Relaxed structures from a DFT study of N at the coincidence interface of Rh(111) with N-terminated WC-type TaN(0001)

They can include metastable forms and reference structures, such as a clean host or a free molecule. Learned potentials proposed many of the starting structures, and made any amorphous part.

A periodic cell (N53Rh95Ta39), relaxed in r2SCAN with the first 42 atoms held:
187
Lattice="10.7495 0 0 -5.3747 9.3093 0 -5.3747 3.1031 22.7178" pbc="T T T"
Ta 5.364 3.093 19.242
Ta -2.479 3.802 19.221
Ta 3.282 5.258 19.212
Ta -4.564 5.951 19.209
Ta -1.654 6.655 19.212
Ta 1.223 7.398 19.221
Ta -6.622 8.13 19.209
Ta -3.706 8.823 19.209
Ta -0.821 9.541 19.242
Ta -8.687 10.27 19.242
Ta -5.771 10.991 19.212
Ta -2.888 11.704 19.221
Ta 0.41 4.532 19.253
N -2.947 5.473 20.343
N 2.905 6.968 20.343
N -4.964 7.635 20.312
N -4.101 10.463 20.343
N -0.821 3.292 20.441
N 2.099 4.085 20.441
N -5.826 4.811 20.35
N -0.047 6.218 20.441
N -2.087 8.3 20.35
N 0.832 9.041 20.45
N -6.979 9.793 20.35
N -1.27 11.221 20.45
N -9.081 11.952 20.45
Rh 0.444 7.637 22.11
Rh -7.671 12.317 22.11
Rh -2.291 12.259 22.11
Rh 1.814 5.198 22.228
Rh -6.22 5.251 22.236
Rh -3.533 5.37 22.234
Rh -0.868 5.414 22.228
Rh -7.641 7.527 22.234
Rh -2.272 7.739 22.236
Rh -9.038 9.901 22.182
Rh -6.401 9.914 22.236
Rh -3.719 10.006 22.234
Rh -0.965 10.03 22.182
Rh -10.265 12.283 22.182
Rh -5.089 12.293 22.228
Rh -4.964 7.635 22.28
Rh 0.45 1.416 1.688
Rh 3.124 1.432 1.667
Rh 5.791 1.418 1.688
Rh 8.498 1.404 1.682
Rh -0.916 3.729 1.705
Rh 7.139 3.719 1.672
Rh 1.764 3.764 1.701
Rh 4.449 3.771 1.679
Rh -2.288 6.041 1.688
Rh 0.396 6.07 1.7
Rh 3.087 6.104 1.687
Rh 5.778 6.06 1.652
Rh -3.596 8.39 1.653
Rh -0.95 8.389 1.682
Rh 1.735 8.411 1.672
Rh 4.446 8.418 1.654
Rh -0.927 0.625 3.86
Rh 1.765 0.625 3.862
Rh 4.452 0.636 3.855
Rh 7.137 0.631 3.86
Rh -2.27 2.955 3.874
Rh 0.423 2.953 3.882
Rh 3.113 2.962 3.86
Rh 5.801 2.96 3.854
Rh -3.615 5.294 3.865
Rh -0.927 5.296 3.889
Rh 1.772 5.299 3.877
Rh 4.46 5.292 3.855
Rh -4.954 7.616 3.85
Rh -2.271 7.625 3.86
Rh 0.425 7.626 3.872
Rh 3.115 7.622 3.867
Rh 4.455 2.17 6.031
Rh 5.801 4.496 6.049
Rh -3.607 6.821 6.044
Rh 4.452 6.839 6.045
Rh -4.943 9.161 6.049
Rh -0.919 2.177 6.057
Rh 1.769 2.184 6.054
Rh 7.138 2.184 6.077
Rh -2.264 4.493 6.06
Rh 0.421 4.504 6.052
Rh 3.106 4.5 6.056
Rh -0.918 6.829 6.052
Rh 1.762 6.842 6.059
Rh -2.253 9.155 6.064
Rh 0.422 9.163 6.081
Rh 3.108 9.175 6.065
Rh 0.389 1.372 8.245
Rh 1.734 3.689 8.242
Rh 4.455 3.747 8.23
Rh 3.126 6.032 8.236
Rh 5.806 6.049 8.235
Rh -2.24 6.082 8.241
Rh -3.604 8.357 8.246
Rh 4.45 8.371 8.228
Rh 3.041 1.321 8.256
Rh 5.828 1.327 8.276
Rh 8.449 1.406 8.279
Rh -0.936 3.741 8.252
Rh 7.175 3.756 8.269
Rh 0.472 6.055 8.25
Rh -0.891 8.34 8.259
Rh 1.783 8.358 8.28
N 4.434 2.163 9.358
Rh 0.329 2.918 10.397
Rh 1.859 5.125 10.401
Rh -3.541 5.361 10.423
Rh -0.828 5.366 10.402
Rh 3.141 7.513 10.42
Rh -4.951 7.592 10.382
Rh -2.205 7.716 10.415
Rh -6.385 9.906 10.417
Rh -2.239 3.072 10.54
Rh 4.52 5.265 10.452
Rh -3.746 9.892 10.501
Rh 1.755 9.861 10.5
Rh 5.902 2.94 10.561
Rh 0.518 7.55 10.564
Rh 3.124 2.792 10.692
N 7.031 2.65 12.231
N -0.836 3.3 12.221
N 2.105 4.1 12.231
N -0.052 6.263 12.207
N 0.786 9.078 12.174
N 4.09 1.947 12.284
N 4.936 4.85 12.325
N -2.96 5.489 12.316
N 2.911 6.981 12.318
N -4.981 7.655 12.348
N -2.063 8.384 12.265
N -6.979 9.786 12.304
N -4.129 10.492 12.329
Ta 5.354 3.12 13.433
Ta -2.478 3.819 13.438
Ta 0.396 4.557 13.395
Ta -1.669 6.685 13.422
Ta 1.218 7.427 13.421
Ta -3.699 8.836 13.434
Ta -0.825 9.578 13.407
Ta 2.053 10.275 13.416
Ta -5.787 11.011 13.45
Ta 2.472 2.42 13.465
Ta 3.272 5.275 13.452
Ta -4.56 5.979 13.464
Ta -6.633 8.148 13.462
N -3.727 2.628 14.912
N -0.827 3.356 14.916
N 2.05 4.084 14.924
N 4.948 4.777 14.938
N -2.901 5.483 14.934
N -0.018 6.212 14.903
N 2.868 6.944 14.937
N -4.964 7.65 14.944
N -2.068 8.364 14.919
N 0.818 9.086 14.905
N -7.042 9.806 14.931
N -4.127 10.524 14.939
N -1.243 11.242 14.931
Ta 2.478 2.399 16.34
Ta 5.369 3.109 16.338
Ta -2.485 3.821 16.33
Ta 0.405 4.545 16.328
Ta 3.293 5.264 16.333
Ta -4.555 5.969 16.333
Ta -1.66 6.685 16.322
Ta 1.226 7.41 16.326
Ta -6.626 8.129 16.332
Ta -3.72 8.84 16.327
Ta -0.831 9.557 16.326
Ta 2.058 10.272 16.33
Ta -5.79 10.992 16.331
N -0.822 3.345 17.742
N 2.055 4.072 17.744
N 4.949 4.771 17.733
N -2.9 5.474 17.723
N -0.012 6.202 17.74
N 2.871 6.939 17.724
N -4.965 7.643 17.717
N -2.061 8.355 17.727
N -7.037 9.8 17.731
N -4.122 10.513 17.726
N -3.724 2.621 17.754
N 0.814 9.077 17.751
N -1.238 11.225 17.755

A periodic cell (N53Rh96Ta39), relaxed in r2SCAN with the first 42 atoms held:
188
Lattice="10.7495 0 0 -5.3747 9.3093 0 -5.3747 3.1031 22.7178" pbc="T T T"
Ta 5.364 3.093 19.242
Ta -2.479 3.802 19.221
Ta 3.282 5.258 19.212
Ta -4.564 5.951 19.209
Ta -1.654 6.655 19.212
Ta 1.223 7.398 19.221
Ta -6.622 8.13 19.209
Ta -3.706 8.823 19.209
Ta -0.821 9.541 19.242
Ta -8.687 10.27 19.242
Ta -5.771 10.991 19.212
Ta -2.888 11.704 19.221
Ta 0.41 4.532 19.253
N -2.947 5.473 20.343
N 2.905 6.968 20.343
N -4.964 7.635 20.312
N -4.101 10.463 20.343
N -0.821 3.292 20.441
N 2.099 4.085 20.441
N -5.826 4.811 20.35
N -0.047 6.218 20.441
N -2.087 8.3 20.35
N 0.832 9.041 20.45
N -6.979 9.793 20.35
N -1.27 11.221 20.45
N -9.081 11.952 20.45
Rh 0.444 7.637 22.11
Rh -7.671 12.317 22.11
Rh -2.291 12.259 22.11
Rh 1.814 5.198 22.228
Rh -6.22 5.251 22.236
Rh -3.533 5.37 22.234
Rh -0.868 5.414 22.228
Rh -7.641 7.527 22.234
Rh -2.272 7.739 22.236
Rh -9.038 9.901 22.182
Rh -6.401 9.914 22.236
Rh -3.719 10.006 22.234
Rh -0.965 10.03 22.182
Rh -10.265 12.283 22.182
Rh -5.089 12.293 22.228
Rh -4.964 7.635 22.28
Rh -3.603 8.404 1.649
Rh 4.44 8.43 1.649
Rh 0.446 1.428 1.681
Rh 3.119 1.446 1.667
Rh 5.785 1.43 1.685
Rh 8.494 1.415 1.678
Rh -0.92 3.74 1.695
Rh 7.132 3.73 1.669
Rh 1.761 3.774 1.697
Rh 4.443 3.782 1.679
Rh -2.296 6.054 1.684
Rh 0.392 6.079 1.698
Rh 3.081 6.114 1.685
Rh 5.77 6.073 1.65
Rh -0.956 8.399 1.677
Rh 1.731 8.421 1.667
Rh 4.439 0.663 3.847
Rh 7.129 0.655 3.849
Rh -4.964 7.635 3.845
Rh -2.284 7.642 3.85
Rh -0.935 0.645 3.852
Rh 1.753 0.649 3.857
Rh -2.284 2.978 3.867
Rh 0.412 2.975 3.871
Rh 3.107 2.983 3.865
Rh 5.79 2.983 3.855
Rh -3.628 5.311 3.862
Rh -0.944 5.309 3.872
Rh 1.762 5.314 3.873
Rh 4.453 5.31 3.855
Rh 0.408 7.641 3.856
Rh 3.107 7.64 3.858
Rh -0.927 2.21 6.044
Rh 1.762 2.213 6.049
Rh -2.283 4.523 6.05
Rh 0.411 4.529 6.043
Rh 3.097 4.536 6.046
Rh -3.625 6.854 6.04
Rh -0.931 6.856 6.046
Rh 1.746 6.859 6.045
Rh 4.438 6.868 6.042
Rh -4.952 9.194 6.033
Rh -2.275 9.196 6.041
Rh 0.413 9.194 6.02
Rh 4.436 2.206 6.068
Rh 7.134 2.206 6.071
Rh 5.776 4.527 6.059
Rh 3.104 9.205 6.051
Rh 0.381 1.424 8.229
Rh 5.791 1.494 8.215
Rh 1.748 3.726 8.24
Rh -0.962 3.782 8.234
Rh -2.278 6.105 8.224
Rh 0.45 6.057 8.228
Rh 3.134 6.056 8.234
Rh 5.792 6.085 8.227
Rh -3.627 8.419 8.227
Rh -0.978 8.392 8.2
Rh 1.84 8.369 8.211
Rh 4.461 8.41 8.227
Rh 3.054 1.446 8.262
Rh 8.486 1.461 8.264
Rh 4.444 3.738 8.27
Rh 7.13 3.783 8.27
N 0.429 9.16 9.382
Rh 0.296 2.996 10.4
Rh 1.817 5.219 10.398
Rh 4.498 5.255 10.419
Rh -3.562 5.383 10.424
Rh -0.881 5.397 10.373
Rh -4.95 7.64 10.383
Rh -6.348 9.944 10.415
Rh -3.704 9.981 10.426
Rh 2.997 2.954 10.539
Rh 5.848 3.032 10.514
Rh -2.269 3.101 10.544
Rh 3.184 7.537 10.461
Rh -2.285 7.697 10.455
Rh 0.491 7.546 10.614
Rh 1.813 9.952 10.6
Rh -0.988 10.055 10.553
N 4.109 1.916 12.225
N 7.031 2.638 12.209
N -0.826 3.278 12.217
N 2.112 4.084 12.22
N -0.054 6.215 12.23
N 4.932 4.825 12.306
N -2.958 5.482 12.317
N 2.909 6.958 12.327
N -2.11 8.304 12.317
N 0.831 9.053 12.276
N -6.995 9.781 12.293
N -4.1 10.455 12.317
N -4.969 7.629 12.351
Ta 2.482 2.396 13.441
Ta 5.364 3.094 13.423
Ta -2.476 3.801 13.432
Ta 0.409 4.525 13.401
Ta 3.278 5.253 13.448
Ta -0.829 9.536 13.439
Ta 2.062 10.271 13.442
Ta -5.775 10.988 13.442
Ta -4.566 5.947 13.459
Ta -1.652 6.653 13.451
Ta 1.221 7.393 13.455
Ta -6.628 8.134 13.457
Ta -3.715 8.825 13.46
N -3.726 2.615 14.912
N -0.822 3.335 14.915
N 2.056 4.061 14.918
N 4.951 4.758 14.932
N -2.898 5.465 14.936
N -0.01 6.192 14.921
N 2.87 6.929 14.941
N -4.969 7.635 14.947
N -2.062 8.35 14.936
N 0.815 9.069 14.929
N -7.039 9.793 14.932
N -4.122 10.508 14.937
N -1.239 11.217 14.914
Ta 2.481 2.387 16.331
Ta 5.37 3.096 16.333
Ta -2.483 3.809 16.33
Ta 0.409 4.53 16.33
Ta 3.296 5.249 16.331
Ta -4.555 5.956 16.332
Ta -1.658 6.671 16.332
Ta 1.229 7.397 16.338
Ta -6.624 8.117 16.333
Ta -3.719 8.829 16.333
Ta -0.83 9.545 16.339
Ta 2.06 10.262 16.339
Ta -5.787 10.98 16.33
N -0.821 3.337 17.742
N 2.058 4.063 17.742
N 4.95 4.763 17.731
N -2.901 5.465 17.724
N -0.01 6.192 17.744
N 2.875 6.93 17.726
N -4.965 7.634 17.718
N -2.062 8.347 17.732
N -7.034 9.793 17.732
N -4.12 10.507 17.724
N -3.725 2.616 17.754
N 0.816 9.07 17.757
N -1.238 11.22 17.755

A periodic cell (N53Rh96Ta39), relaxed in r2SCAN with the first 42 atoms held:
188
Lattice="10.7495 0 0 -5.3747 9.3093 0 -5.3747 3.1031 22.7178" pbc="T T T"
Ta 5.364 3.093 19.242
Ta -2.479 3.802 19.221
Ta 3.282 5.258 19.212
Ta -4.564 5.951 19.209
Ta -1.654 6.655 19.212
Ta 1.223 7.398 19.221
Ta -6.622 8.13 19.209
Ta -3.706 8.823 19.209
Ta -0.821 9.541 19.242
Ta -8.687 10.27 19.242
Ta -5.771 10.991 19.212
Ta -2.888 11.704 19.221
Ta 0.41 4.532 19.253
N -2.947 5.473 20.343
N 2.905 6.968 20.343
N -4.964 7.635 20.312
N -4.101 10.463 20.343
N -0.821 3.292 20.441
N 2.099 4.085 20.441
N -5.826 4.811 20.35
N -0.047 6.218 20.441
N -2.087 8.3 20.35
N 0.832 9.041 20.45
N -6.979 9.793 20.35
N -1.27 11.221 20.45
N -9.081 11.952 20.45
Rh 0.444 7.637 22.11
Rh -7.671 12.317 22.11
Rh -2.291 12.259 22.11
Rh 1.814 5.198 22.228
Rh -6.22 5.251 22.236
Rh -3.533 5.37 22.234
Rh -0.868 5.414 22.228
Rh -7.641 7.527 22.234
Rh -2.272 7.739 22.236
Rh -9.038 9.901 22.182
Rh -6.401 9.914 22.236
Rh -3.719 10.006 22.234
Rh -0.965 10.03 22.182
Rh -10.265 12.283 22.182
Rh -5.089 12.293 22.228
Rh -4.964 7.635 22.28
Rh 0.444 1.425 1.683
Rh 3.116 1.444 1.664
Rh 5.784 1.429 1.681
Rh 8.493 1.413 1.674
Rh -0.918 3.742 1.693
Rh 7.13 3.73 1.665
Rh 1.756 3.776 1.693
Rh 4.442 3.783 1.675
Rh -2.299 6.054 1.683
Rh 0.389 6.075 1.693
Rh 3.081 6.115 1.683
Rh 5.768 6.073 1.651
Rh -3.605 8.402 1.651
Rh -0.959 8.398 1.675
Rh 1.729 8.42 1.665
Rh 4.439 8.428 1.65
Rh 7.126 0.649 3.843
Rh 4.435 0.657 3.843
Rh -2.275 2.979 3.844
Rh 3.094 2.985 3.845
Rh 5.787 2.983 3.843
Rh 0.405 7.632 3.845
Rh -0.937 0.644 3.851
Rh 1.753 0.646 3.859
Rh 0.412 2.974 3.875
Rh -3.63 5.31 3.86
Rh -0.944 5.307 3.875
Rh 1.756 5.315 3.875
Rh 4.448 5.311 3.852
Rh -4.966 7.635 3.851
Rh -2.286 7.641 3.852
Rh 3.101 7.64 3.859
Rh -0.932 2.209 6.044
Rh 1.761 2.209 6.047
Rh 4.418 2.217 6.02
Rh 7.145 2.216 6.019
Rh -2.284 4.521 6.047
Rh 3.088 4.535 6.044
Rh -3.629 6.848 6.042
Rh -0.936 6.853 6.044
Rh 1.741 6.867 6.046
Rh 4.429 6.869 6.041
Rh -4.956 9.189 6.041
Rh 0.406 9.165 6.02
Rh 0.407 4.532 6.059
Rh 5.771 4.521 6.059
Rh -2.266 9.184 6.058
Rh 3.09 9.202 6.057
Rh 5.781 1.43 8.042
Rh 0.382 1.422 8.222
Rh 1.743 3.718 8.237
Rh -0.97 3.781 8.238
Rh -2.277 6.109 8.222
Rh 0.442 6.099 8.236
Rh 3.111 6.069 8.221
Rh 5.779 6.082 8.223
Rh -3.623 8.413 8.222
Rh 4.435 8.414 8.221
Rh 3.074 1.416 8.267
Rh 8.461 1.448 8.257
Rh 4.424 3.743 8.258
Rh 7.12 3.78 8.266
Rh -0.919 8.409 8.257
Rh 1.771 8.403 8.265
N 5.78 1.432 9.892
Rh 0.286 2.991 10.393
Rh 1.796 5.204 10.39
Rh 4.441 5.313 10.405
Rh -3.561 5.395 10.421
Rh -0.874 5.403 10.391
Rh 3.133 7.536 10.419
Rh -4.969 7.637 10.378
Rh -2.289 7.642 10.404
Rh -6.314 9.953 10.405
Rh -3.733 9.979 10.42
Rh 2.986 2.93 10.532
Rh -2.28 3.096 10.53
Rh 0.504 7.571 10.531
Rh 5.77 3.146 10.639
Rh -1.077 9.878 10.638
Rh 1.893 9.885 10.634
N -0.818 3.277 12.221
N 2.114 4.093 12.219
N -0.061 6.226 12.219
N 4.103 1.907 12.275
N 7.043 2.647 12.273
N 4.965 4.805 12.279
N -2.943 5.478 12.315
N 2.907 6.964 12.315
N -4.964 7.636 12.344
N -2.104 8.338 12.281
N 0.838 9.041 12.273
N -7.001 9.761 12.283
N -4.106 10.464 12.316
Ta 2.48 2.403 13.448
Ta -2.466 3.805 13.447
Ta 0.412 4.533 13.394
Ta 3.291 5.252 13.439
Ta -1.653 6.665 13.439
Ta 1.221 7.388 13.447
Ta -5.779 10.988 13.44
Ta 5.364 3.093 13.458
Ta -4.56 5.949 13.453
Ta -6.626 8.128 13.453
Ta -3.706 8.828 13.453
Ta -0.819 9.54 13.458
Ta 2.064 10.272 13.457
N -3.723 2.616 14.933
N -0.818 3.336 14.918
N 2.062 4.066 14.918
N 4.954 4.762 14.932
N -2.894 5.467 14.935
N -0.011 6.195 14.917
N 2.873 6.927 14.935
N -4.964 7.635 14.942
N -2.061 8.351 14.932
N 0.818 9.071 14.933
N -7.036 9.791 14.932
N -4.122 10.512 14.935
N -1.237 11.219 14.934
Ta 2.481 2.389 16.336
Ta 5.372 3.099 16.345
Ta -2.48 3.81 16.336
Ta 0.411 4.532 16.328
Ta 3.298 5.252 16.329
Ta -4.552 5.958 16.33
Ta -1.656 6.672 16.329
Ta 1.231 7.397 16.335
Ta -6.622 8.117 16.33
Ta -3.718 8.83 16.33
Ta -0.828 9.546 16.345
Ta 2.063 10.261 16.345
Ta -5.784 10.981 16.33
N -0.818 3.338 17.742
N 2.059 4.065 17.742
N 4.951 4.766 17.733
N -2.899 5.467 17.724
N -0.009 6.193 17.742
N 2.876 6.93 17.724
N -4.964 7.635 17.716
N -2.062 8.346 17.733
N -7.031 9.792 17.733
N -4.119 10.507 17.725
N -3.722 2.616 17.759
N 0.818 9.068 17.759
N -1.239 11.22 17.759

A periodic cell (N53Rh96Ta39), relaxed in r2SCAN with the first 42 atoms held:
188
Lattice="10.7495 0 0 -5.3747 9.3093 0 -5.3747 3.1031 22.7178" pbc="T T T"
Ta 5.364 3.093 19.242
Ta -2.479 3.802 19.221
Ta 3.282 5.258 19.212
Ta -4.564 5.951 19.209
Ta -1.654 6.655 19.212
Ta 1.223 7.398 19.221
Ta -6.622 8.13 19.209
Ta -3.706 8.823 19.209
Ta -0.821 9.541 19.242
Ta -8.687 10.27 19.242
Ta -5.771 10.991 19.212
Ta -2.888 11.704 19.221
Ta 0.41 4.532 19.253
N -2.947 5.473 20.343
N 2.905 6.968 20.343
N -4.964 7.635 20.312
N -4.101 10.463 20.343
N -0.821 3.292 20.441
N 2.099 4.085 20.441
N -5.826 4.811 20.35
N -0.047 6.218 20.441
N -2.087 8.3 20.35
N 0.832 9.041 20.45
N -6.979 9.793 20.35
N -1.27 11.221 20.45
N -9.081 11.952 20.45
Rh 0.444 7.637 22.11
Rh -7.671 12.317 22.11
Rh -2.291 12.259 22.11
Rh 1.814 5.198 22.228
Rh -6.22 5.251 22.236
Rh -3.533 5.37 22.234
Rh -0.868 5.414 22.228
Rh -7.641 7.527 22.234
Rh -2.272 7.739 22.236
Rh -9.038 9.901 22.182
Rh -6.401 9.914 22.236
Rh -3.719 10.006 22.234
Rh -0.965 10.03 22.182
Rh -10.265 12.283 22.182
Rh -5.089 12.293 22.228
Rh -4.964 7.635 22.28
Rh -3.6 8.407 1.649
Rh 4.442 8.433 1.649
Rh 0.449 1.433 1.683
Rh 3.12 1.449 1.668
Rh 5.786 1.434 1.686
Rh 8.494 1.418 1.677
Rh -0.92 3.746 1.698
Rh 7.132 3.735 1.669
Rh 1.764 3.779 1.697
Rh 4.447 3.787 1.675
Rh -2.294 6.058 1.685
Rh 0.394 6.082 1.698
Rh 3.085 6.118 1.681
Rh 5.773 6.078 1.651
Rh -0.954 8.403 1.678
Rh 1.732 8.424 1.667
Rh -0.934 0.651 3.845
Rh -4.957 7.644 3.845
Rh 1.762 0.655 3.856
Rh 4.444 0.663 3.857
Rh 7.124 0.656 3.851
Rh -2.283 2.982 3.858
Rh 0.421 2.983 3.869
Rh 3.111 2.982 3.862
Rh 5.789 2.982 3.856
Rh -3.621 5.318 3.863
Rh -0.937 5.319 3.872
Rh 1.761 5.322 3.87
Rh 4.453 5.313 3.854
Rh 3.104 7.645 3.856
Rh -2.275 7.651 3.854
Rh 0.411 7.65 3.865
Rh -0.931 2.217 6.008
Rh -2.291 4.537 6.047
Rh 0.421 4.543 6.048
Rh 3.105 4.544 6.037
Rh -3.619 6.867 6.035
Rh 1.753 6.879 6.048
Rh 4.442 6.87 6.027
Rh -4.958 9.193 6.03
Rh 3.103 9.199 6.046
Rh 1.768 2.221 6.059
Rh 4.442 2.212 6.07
Rh 7.122 2.222 6.063
Rh 5.776 4.54 6.053
Rh -0.929 6.868 6.051
Rh -2.264 9.193 6.059
Rh 0.415 9.201 6.073
Rh 0.443 1.419 8.2
Rh 8.397 1.422 8.208
Rh 1.788 3.757 8.234
Rh -0.947 3.885 8.204
Rh 0.46 6.128 8.242
Rh 3.133 6.072 8.215
Rh 5.801 6.101 8.223
Rh -2.268 6.15 8.235
Rh -3.62 8.433 8.228
Rh 4.445 8.38 8.212
Rh 3.105 1.43 8.269
Rh 5.777 1.444 8.254
Rh 4.447 3.742 8.26
Rh 7.09 3.808 8.256
Rh -0.903 8.446 8.263
Rh 1.779 8.423 8.262
N -0.936 2.275 9.378
Rh 1.844 5.254 10.371
Rh 4.513 5.277 10.414
Rh -3.557 5.407 10.431
Rh -0.865 5.507 10.436
Rh -4.96 7.65 10.377
Rh 3.138 7.554 10.424
Rh -2.262 7.732 10.412
Rh -3.667 9.966 10.448
Rh 3.04 2.944 10.524
Rh 5.798 2.994 10.477
Rh 0.516 7.649 10.515
Rh -6.389 9.901 10.479
Rh 1.702 9.931 10.501
Rh -0.962 10.015 10.493
Rh -2.352 3.09 10.593
Rh 0.351 3.1 10.615
N 4.119 1.901 12.205
N 7.028 2.632 12.201
N 2.077 4.063 12.21
N -0.065 6.187 12.247
N 0.822 9.041 12.199
N -0.823 3.295 12.307
N 4.928 4.818 12.297
N -2.951 5.479 12.32
N 2.9 6.962 12.31
N -4.96 7.631 12.349
N -2.101 8.285 12.31
N -6.973 9.767 12.338
N -4.097 10.45 12.323
Ta 2.491 2.388 13.443
Ta 5.355 3.091 13.415
Ta -2.488 3.797 13.444
Ta 0.414 4.527 13.441
Ta 3.272 5.244 13.438
Ta 1.212 7.39 13.431
Ta -0.826 9.533 13.416
Ta 2.058 10.262 13.421
Ta -4.572 5.942 13.455
Ta -1.655 6.646 13.456
Ta -6.631 8.11 13.461
Ta -3.706 8.817 13.453
Ta -5.771 10.984 13.474
N -3.729 2.608 14.909
N -0.825 3.332 14.941
N 2.061 4.056 14.923
N 4.947 4.757 14.927
N -2.902 5.459 14.94
N -0.009 6.191 14.929
N 2.871 6.923 14.934
N -4.969 7.628 14.945
N -2.062 8.346 14.933
N 0.815 9.067 14.905
N -7.041 9.787 14.938
N -4.12 10.503 14.942
N -1.238 11.214 14.908
Ta 2.483 2.384 16.333
Ta 5.369 3.093 16.33
Ta -2.486 3.805 16.336
Ta 0.409 4.528 16.341
Ta 3.296 5.247 16.329
Ta -4.556 5.952 16.331
Ta -1.658 6.669 16.333
Ta 1.229 7.395 16.33
Ta -6.626 8.113 16.333
Ta -3.718 8.825 16.332
Ta -0.829 9.542 16.33
Ta 2.059 10.258 16.332
Ta -5.787 10.976 16.34
N -0.822 3.336 17.747
N 2.06 4.061 17.745
N 4.95 4.761 17.73
N -2.902 5.464 17.725
N -0.009 6.194 17.745
N 2.873 6.928 17.724
N -4.965 7.632 17.718
N -2.061 8.346 17.731
N -7.037 9.79 17.733
N -4.117 10.503 17.726
N -3.726 2.612 17.754
N 0.816 9.068 17.753
N -1.237 11.217 17.753
